Relaxed surfaces of SiC (P42/mnm)

Miller indices refer to the conventional cell with roughly a = 5.3 Å, c = 3.1 Å. A slab's termination, or an adsorbate's site, needn't be the most stable one. Unless it was free, the lattice is the bulk crystal's, which may come from another functional.

A (100) slab (12 C and 12 Si atoms), relaxed in r2SCAN:
24
Lattice="3.0767 0 0 0 5.2887 0 0 0 27.7314" pbc="T T F"
C 0 0.914 7.062
Si 0 4.481 7.179
Si 1.538 1.671 7.634
C 1.538 3.575 7.561
Si 1.538 3.551 9.541
C 1.538 1.694 9.597
C 0 4.332 10.228
Si 0 0.95 10.306
Si 0 4.358 12.149
C 0 0.962 12.222
Si 1.538 1.706 12.948
C 1.538 3.608 12.872
Si 1.538 3.583 14.783
C 1.538 1.681 14.859
C 0 4.327 15.51
Si 0 0.931 15.583
Si 0 4.339 17.426
C 0 0.956 17.504
C 1.538 3.594 18.134
Si 1.538 1.737 18.191
Si 1.538 3.618 20.097
C 1.538 1.713 20.17
Si 0 0.808 20.552
C 0 4.375 20.67
